Relaxed structures: Fd-3m TiW(100) [bcc (100)] on Pnma Co2Si(100)

5 cells of TiW(100) on 4 of Co2Si(100), with [031] along [021]; the film is strained by +3.2% and −1.5% in the plane and −1.0% along its normal. The learned potential PET-MAD placed the film on the substrate, for up to three pairs of terminations. DFT then relaxed up to 6 Å on each side of the interface, with the rest of the substrate held and the rest of the film rigid, and the same atoms of each slab alone.

The strained slab of Fd-3m TiW(100) [bcc (100)] alone (40 Ti and 40 W atoms), relaxed in r2SCAN+rVV10:
80
Lattice="7.3186 6.9824 0 -7.3186 6.9824 0 0 0 25.6" pbc="T T F"
Ti -0.281 3.913 7.328
Ti -4.671 5.309 7.329
Ti 5.575 6.705 7.328
Ti 1.184 8.101 7.329
Ti -3.204 9.498 7.329
W 2.652 5.309 7.596
W -1.741 6.704 7.597
W -6.13 8.102 7.597
W 4.115 9.497 7.597
W -0.275 10.894 7.598
Ti 1.918 3.215 8.82
Ti -2.474 4.611 8.821
Ti 3.382 7.403 8.821
Ti -1.009 8.8 8.822
Ti 0.454 12.99 8.821
W -1.009 1.818 8.877
W 0.453 6.007 8.878
W -3.937 7.404 8.878
W 1.917 10.197 8.878
W -2.472 11.593 8.878
W -0.278 3.913 10.434
W -4.669 5.309 10.434
Ti 2.649 5.309 10.408
Ti -1.743 6.706 10.409
W 5.577 6.706 10.434
Ti -6.133 8.103 10.408
W 1.186 8.102 10.434
W -3.205 9.499 10.434
Ti 4.112 9.498 10.408
Ti -0.278 10.895 10.409
Ti -1.009 1.818 12.027
W 1.919 3.215 12.034
W -2.473 4.611 12.034
Ti 0.454 6.007 12.028
Ti -3.937 7.404 12.028
W 3.382 7.404 12.034
W -1.009 8.8 12.034
Ti 1.918 10.196 12.028
Ti -2.473 11.593 12.028
W 0.455 12.99 12.034
Ti -0.278 3.912 13.578
Ti -4.669 5.309 13.578
W 2.651 5.309 13.578
W -1.74 6.705 13.578
Ti 5.577 6.705 13.578
W -6.131 8.102 13.578
Ti 1.186 8.102 13.578
Ti -3.205 9.498 13.578
W 4.114 9.498 13.578
W -0.277 10.895 13.578
W -1.01 1.817 15.133
W 0.454 6.006 15.133
W -3.937 7.403 15.133
W 1.918 10.196 15.133
W -2.474 11.592 15.133
Ti 1.917 3.212 15.173
Ti -2.474 4.609 15.173
Ti 3.381 7.402 15.173
Ti -1.011 8.798 15.173
Ti 0.453 12.988 15.173
W -0.277 3.91 16.736
W -4.668 5.307 16.736
Ti 2.648 5.306 16.75
Ti -1.743 6.702 16.75
W 5.578 6.703 16.736
Ti -6.134 8.099 16.75
W 1.187 8.1 16.736
W -3.204 9.496 16.736
Ti 4.111 9.495 16.75
Ti -0.28 10.892 16.75
W 1.926 3.209 18.058
W -2.465 4.605 18.058
W 3.39 7.398 18.058
W -1.001 8.794 18.058
W 0.462 12.984 18.058
Ti -1.016 1.824 18.304
Ti 4.839 4.617 18.304
Ti 0.448 6.014 18.304
Ti -3.943 7.41 18.304
Ti 1.912 10.203 18.304

The interface (80 Co, 40 Si, 40 Ti and 40 W atoms), relaxed in r2SCAN+rVV10:
200
Lattice="7.3186 6.9824 0 -7.3186 6.9824 0 0 0 38.4" pbc="T T F"
Co -0.908 1.783 7.471
Co -4.568 8.766 7.471
Co -0.908 8.765 7.471
Co 2.751 8.766 7.471
Co -2.738 5.115 7.793
Co 0.921 5.115 7.793
Co 4.58 5.115 7.793
Co 0.921 12.098 7.793
Si -2.74 2.857 8.326
Si 0.919 2.857 8.326
Si -2.74 9.839 8.326
Si 0.919 9.839 8.326
Co -6.402 7.501 8.544
Co -2.743 7.501 8.544
Co 0.916 7.501 8.544
Co 4.576 7.501 8.544
Si -4.572 6.232 8.665
Si -0.913 6.232 8.665
Si 2.746 6.232 8.665
Si 6.406 6.232 8.665
Co -0.912 3.977 9.084
Co 2.748 3.977 9.084
Co -0.912 10.959 9.084
Co 2.748 10.959 9.084
Co -0.913 1.551 9.752
Co -4.573 8.533 9.752
Co -0.913 8.533 9.752
Co 2.746 8.533 9.752
Co -2.747 5.492 10.075
Co 0.912 5.492 10.075
Co 4.571 5.492 10.075
Co 0.912 12.474 10.075
Co -2.745 3.064 10.688
Co 0.914 3.064 10.688
Co -2.745 10.046 10.688
Co 0.914 10.046 10.688
Si -6.403 7.742 10.889
Si -2.744 7.742 10.889
Si 0.916 7.742 10.889
Si 4.575 7.742 10.889
Si -0.915 4.223 11.348
Si 2.745 4.223 11.348
Si -0.915 11.206 11.348
Si 2.745 11.206 11.348
Co -4.575 6.527 11.453
Co -0.916 6.527 11.453
Co 2.743 6.527 11.453
Co 6.402 6.527 11.453
Co -0.916 1.975 12.112
Co -4.575 8.957 12.112
Co -0.916 8.957 12.112
Co 2.744 8.957 12.112
Co -2.746 5.023 12.468
Co 0.913 5.023 12.468
Co 4.572 5.023 12.468
Co 0.913 12.005 12.468
Co -6.404 7.435 13.11
Co -2.744 7.435 13.11
Co 0.915 7.435 13.11
Co 4.574 7.435 13.11
Si -2.744 2.753 13.237
Si 0.915 2.753 13.237
Si -2.744 9.735 13.237
Si 0.915 9.735 13.237
Si -4.573 6.237 13.693
Si 2.74 6.244 13.708
Si 6.398 6.242 13.716
Si -0.913 6.252 13.726
Co -0.916 3.946 13.852
Co 2.745 3.951 13.866
Co -0.917 10.923 13.856
Co 2.748 10.929 13.856
Co -0.899 1.528 14.478
Co -4.58 8.52 14.492
Co -0.89 8.501 14.499
Co 2.719 8.508 14.506
Co 0.901 12.442 14.844
Co 4.578 5.445 14.867
Co -2.724 5.459 14.872
Co 0.901 5.474 14.875
Co 0.912 3.045 15.527
Co -2.763 3.055 15.52
Co -2.759 10.039 15.525
Co 0.917 10.028 15.509
Si -6.417 7.722 15.646
Si -2.713 7.748 15.62
Si 4.582 7.741 15.58
Si 0.897 7.726 15.739
Si -0.924 4.248 16.114
Co -4.554 6.55 16.094
Si -0.917 11.21 16.137
Si 2.734 11.217 16.13
Si 2.729 4.235 16.151
Co 2.769 6.539 16.157
Co 6.379 6.52 16.223
Co -0.928 6.534 16.308
Co -0.882 1.92 16.872
Co -4.594 8.947 16.94
Co -0.863 8.974 16.917
Co 2.683 8.952 16.951
Co 0.934 5.044 17.291
Co 4.564 5.037 17.338
Co -2.774 5.056 17.344
Co 0.942 12.031 17.253
Co 4.543 7.426 17.845
Si -2.716 2.74 17.862
Co -6.534 7.426 17.934
Co -2.715 7.473 17.895
Si -2.723 9.764 17.908
Si 0.993 2.743 18.138
Co 0.702 7.448 18.087
Si -4.654 6.362 18.233
Si 2.571 6.362 18.339
Si 1.021 9.728 18.273
Co -0.836 3.753 18.476
Si 6.297 6.068 18.456
Si -1.077 5.981 18.605
Co -0.792 10.821 18.604
Co 2.805 4.029 18.781
Co 2.813 11.066 18.804
Ti -1.017 8.294 19.621
W -0.916 1.229 19.711
Ti -4.471 8.773 19.676
W 3.089 8.777 19.657
Ti 0.995 12.187 19.854
W 0.893 5.162 20.003
Ti 4.133 6.298 20.145
Ti -2.205 3.829 20.17
W -3.307 6.363 20.241
W -2.309 10.706 20.299
Ti 0.241 2.966 21.346
Ti 1.637 7.299 21.286
Ti -4.279 4.224 21.546
W 0.185 10.006 21.511
Ti -1.134 12.85 21.54
W 2.971 4.36 21.645
W -1.158 5.861 21.605
W -5.622 7.158 21.588
W 4.659 8.55 21.692
Ti -2.719 8.562 21.784
Ti 0.935 5.112 23.032
W 0.94 12.056 23.046
Ti -0.478 0.939 23.113
W 2.353 2.255 23.125
W -0.469 7.945 23.1
Ti 2.393 9.216 23.113
W -1.948 3.709 23.177
Ti -3.423 6.415 23.155
W 3.857 6.467 23.175
Ti -1.993 10.736 23.152
W 0.219 2.999 24.704
W -4.181 4.365 24.721
Ti 3.133 4.393 24.698
Ti -1.226 5.805 24.687
W 6.081 5.807 24.72
Ti -5.644 7.169 24.691
W 1.678 7.192 24.701
W -2.708 8.581 24.738
Ti 4.615 8.568 24.711
Ti 0.219 9.988 24.677
W -0.512 0.901 26.263
Ti -1.977 3.694 26.263
W 0.952 5.09 26.263
W -3.439 6.487 26.263
Ti 3.878 6.487 26.263
Ti -0.513 7.883 26.263
Ti -4.904 9.28 26.263
W 2.416 9.28 26.263
W -1.975 10.676 26.263
Ti 0.951 12.073 26.263
W 3.146 4.391 27.818
W -1.245 5.788 27.818
W -5.636 7.184 27.818
W 4.61 8.581 27.818
W 0.219 9.977 27.818
Ti 0.218 2.994 27.858
Ti -4.173 4.39 27.858
Ti 1.682 7.183 27.858
Ti -2.709 8.58 27.858
Ti -1.245 12.769 27.858
Ti -0.515 0.898 29.435
W -1.975 3.692 29.421
Ti 0.949 5.087 29.435
Ti -3.442 6.484 29.435
W 3.879 6.485 29.421
W -0.512 7.881 29.421
W -4.903 9.278 29.421
Ti 2.413 9.277 29.435
Ti -1.978 10.673 29.435
W 0.952 12.071 29.421
W 0.228 2.99 30.743
W -4.164 4.387 30.743
W 1.691 7.18 30.743
W -2.7 8.576 30.743
W -1.236 12.765 30.743
Ti 3.14 4.399 30.989
Ti -1.251 5.795 30.989
Ti -5.642 7.192 30.989
Ti 4.604 8.588 30.989
Ti 0.213 9.984 30.989

The interface (80 Co, 40 Si, 40 Ti and 40 W atoms), relaxed in r2SCAN+rVV10:
200
Lattice="7.3186 6.9824 0 -7.3186 6.9824 0 0 0 38.4" pbc="T T F"
Co -2.742 5.004 7.386
Co 0.917 5.004 7.386
Co 4.577 5.004 7.386
Co 0.917 11.986 7.386
Si -2.744 2.738 7.964
Si 0.915 2.738 7.964
Co -6.402 7.441 7.958
Co -2.743 7.441 7.958
Co 0.916 7.441 7.958
Co 4.575 7.441 7.958
Si -2.744 9.72 7.964
Si 0.916 9.72 7.964
Si -4.572 6.22 8.299
Si -0.913 6.22 8.299
Si 2.746 6.22 8.299
Si 6.405 6.22 8.299
Co -0.914 3.953 8.651
Co 2.745 3.953 8.651
Co -0.914 10.935 8.651
Co 2.745 10.935 8.651
Co -0.914 1.607 9.133
Co -4.573 8.589 9.133
Co -0.914 8.589 9.133
Co 2.745 8.589 9.133
Co -2.744 5.461 9.598
Co 0.916 5.461 9.598
Co 4.575 5.461 9.598
Co 0.915 12.443 9.598
Co -2.745 3.063 10.252
Co 0.914 3.063 10.252
Si -6.402 7.739 10.31
Si -2.743 7.739 10.31
Si 0.916 7.739 10.31
Si 4.575 7.739 10.31
Co -2.745 10.045 10.252
Co 0.914 10.045 10.252
Si -0.914 4.227 10.889
Si 2.745 4.227 10.889
Co -4.574 6.537 10.918
Co -0.915 6.537 10.918
Co 2.744 6.537 10.918
Co 6.404 6.537 10.918
Si -0.914 11.209 10.889
Si 2.745 11.209 10.889
Co -0.915 1.944 11.577
Co -4.575 8.927 11.577
Co -0.915 8.927 11.577
Co 2.744 8.927 11.577
Co -2.744 5.034 11.971
Co 0.915 5.034 11.971
Co 4.574 5.034 11.971
Co 0.915 12.017 11.971
Co -6.404 7.435 12.584
Co -2.744 7.435 12.584
Co 0.915 7.435 12.584
Co 4.574 7.435 12.584
Si -2.744 2.753 12.711
Si 0.915 2.753 12.711
Si -2.744 9.735 12.711
Si 0.915 9.735 12.711
Si -4.574 6.244 13.203
Si -0.915 6.244 13.203
Si 2.744 6.244 13.203
Si 6.404 6.244 13.203
Co 2.74 3.945 13.32
Co 2.743 10.921 13.328
Co -0.914 3.946 13.355
Co -0.915 10.926 13.355
Co -4.565 8.519 13.944
Co -0.933 1.539 13.973
Co -0.918 8.511 13.976
Co 2.749 8.505 13.969
Co -2.742 5.447 14.364
Co 0.926 5.459 14.377
Co 4.561 5.461 14.362
Co 0.929 12.422 14.352
Co -2.747 3.043 14.999
Co 0.895 3.047 15.001
Si -6.385 7.729 15.023
Co -2.746 10.034 14.994
Co 0.907 10.011 15.012
Si -2.752 7.736 15.094
Si 0.929 7.715 15.072
Si 4.552 7.733 15.138
Si 2.74 4.258 15.549
Si -0.943 4.226 15.643
Co 6.408 6.559 15.609
Si -0.931 11.198 15.643
Si 2.753 11.216 15.573
Co -4.551 6.527 15.691
Co -0.924 6.546 15.676
Co 2.759 6.522 15.786
Co -4.591 8.952 16.332
Co -0.963 1.982 16.435
Co -0.953 8.95 16.417
Co 2.732 8.935 16.388
Co 0.874 12.002 16.734
Co -2.77 5.046 16.826
Co 0.829 5.029 16.791
Co 4.578 5.058 16.785
Co -6.314 7.363 17.22
Co 1.029 7.365 17.309
Si 0.825 2.753 17.447
Co -2.73 7.482 17.356
Co 4.657 7.494 17.427
Si 0.823 9.653 17.541
Si -2.811 2.811 17.578
Si -2.807 9.778 17.566
Si -0.855 13.086 17.73
Co 2.644 4.003 17.899
Si -0.893 6.127 17.854
Si -4.498 6.252 17.975
Co 2.588 10.934 17.96
Si 2.949 6.256 18.115
Co -1.004 10.852 18.357
Co -1.034 3.845 18.477
Co -4.728 8.704 18.74
Co -0.716 8.211 18.839
Co -0.445 1.121 18.875
Co 2.774 8.617 18.879
Ti -3.829 4.333 19.925
Ti 1.325 7.111 19.889
Ti 0.575 3.08 20.02
Ti -2.705 8.422 19.954
W 3.318 4.275 20.112
W 4.858 8.616 20.064
W 0.557 10.043 20.101
Ti -1.103 12.78 20.144
W -5.598 7.025 20.182
W -1.124 5.785 20.315
Ti 3.876 6.515 21.451
Ti -4.748 9.197 21.624
W 2.585 9.241 21.613
W -1.82 10.656 21.578
W -0.373 0.89 21.689
Ti -1.782 3.657 21.661
W 1.095 5.07 21.715
W -3.359 6.423 21.708
Ti -0.459 7.934 21.662
Ti 1.144 12.013 21.738
Ti 3.321 4.384 23.137
Ti 4.723 8.535 23.132
W 0.366 2.966 23.204
W -4.024 4.34 23.226
Ti -1.131 5.774 23.225
Ti -5.516 7.164 23.221
W 1.82 7.172 23.17
W -2.584 8.577 23.188
Ti 0.334 9.939 23.165
W -1.149 12.746 23.19
Ti 2.544 9.243 24.748
Ti -0.407 0.867 24.779
W -1.867 3.661 24.793
Ti 1.099 5.077 24.777
Ti -3.328 6.452 24.792
W 4.002 6.464 24.766
W -0.386 7.868 24.791
W -4.775 9.263 24.787
Ti -1.851 10.669 24.763
W 1.071 12.04 24.797
Ti 0.341 2.97 26.337
Ti -4.05 4.367 26.337
W 3.27 4.367 26.337
W -1.121 5.763 26.337
W -5.512 7.16 26.337
Ti 1.805 7.16 26.337
Ti -2.586 8.556 26.337
W 4.734 8.556 26.337
W 0.343 9.953 26.337
Ti -1.123 12.746 26.337
W -0.391 0.875 27.892
Ti -1.855 3.667 27.932
W 1.073 5.064 27.892
W -3.318 6.461 27.892
Ti 4 6.46 27.932
Ti -0.391 7.856 27.932
Ti -4.782 9.253 27.932
W 2.537 9.254 27.892
W -1.854 10.65 27.892
Ti 1.072 12.046 27.932
W 0.342 2.968 29.494
W -4.049 4.365 29.494
Ti 3.267 4.364 29.509
Ti -1.124 5.76 29.509
Ti -5.515 7.157 29.509
W 1.806 7.158 29.494
W -2.585 8.554 29.494
Ti 4.731 8.553 29.509
Ti 0.339 9.95 29.509
W -1.121 12.744 29.494
W -1.846 3.663 30.817
W 4.009 6.456 30.817
W -0.382 7.853 30.817
W -4.773 9.249 30.817
W 1.082 12.042 30.817
Ti -0.397 0.882 31.063
Ti 1.067 5.072 31.063
Ti -3.324 6.468 31.063
Ti 2.531 9.261 31.063
Ti -1.86 10.657 31.063
